Relaxed crystal structures

MgHf2N3 (Pnma), relaxed in r2SCAN:
{"group": "Pnma", "cell": {"a": 6.336, "b": 4.472, "c": 9.488}, "sites": [["Mg", "4c", 0.1205, 0.25, 0.0809], ["Hf", "4c", 0.123, 0.25, 0.7535], ["Hf", "4c", 0.1285, 0.25, 0.4169], ["N", "4c", 0.37, 0.25, 0.5863], ["N", "4c", 0.3738, 0.25, 0.9175], ["N", "4c", 0.3778, 0.25, 0.2504]]}

Ga2AlN3 (Imm2), relaxed in r2SCAN:
{"group": "Imm2", "cell": {"a": 3.151, "b": 9.453, "c": 4.451}, "sites": [["Ga", "4d", 0, 0.3341, 0], ["Al", "2a", 0, 0, 0.0011], ["N", "2b", 0, 0.5, 0.7377], ["N", "4d", 0, 0.1627, 0.7565]]}

Ga2AlN3 (Cmc21), relaxed in r2SCAN:
{"group": "Cmc2_1", "cell": {"a": 9.469, "b": 5.464, "c": 5.123}, "sites": [["Ga", "8b", 0.1657, 0.1679, 0], ["Al", "4a", 0, 0.3353, 0.4999], ["N", "4a", 0, 0.3417, 0.8697], ["N", "8b", 0.1626, 0.1706, 0.3818]]}

La2WN3 (C2/m), relaxed in r2SCAN:
{"group": "C2/m", "cell": {"a": 5.34, "b": 13.227, "c": 5.341, "beta": 95.8}, "sites": [["La", "8j", 0.2318, 0.3496, 0.263], ["W", "4i", 0.1924, 0, 0.1938], ["N", "2b", 0, 0.5, 0], ["N", "2c", 0, 0, 0.5], ["N", "8j", 0.2463, 0.154, 0.2478]]}

La2WN3 (C2/m), relaxed in r2SCAN:
{"group": "C2/m", "cell": {"a": 13.677, "b": 3.982, "c": 7.159, "beta": 105.32}, "sites": [["La", "4i", 0.3583, 0, 0.4331], ["La", "4i", 0.6591, 0, 0.0812], ["W", "4i", 0.0011, 0, 0.1961], ["N", "4i", 0.503, 0, 0.2288], ["N", "4i", 0.1582, 0, 0.3298], ["N", "4i", 0.8513, 0, 0.1793]]}
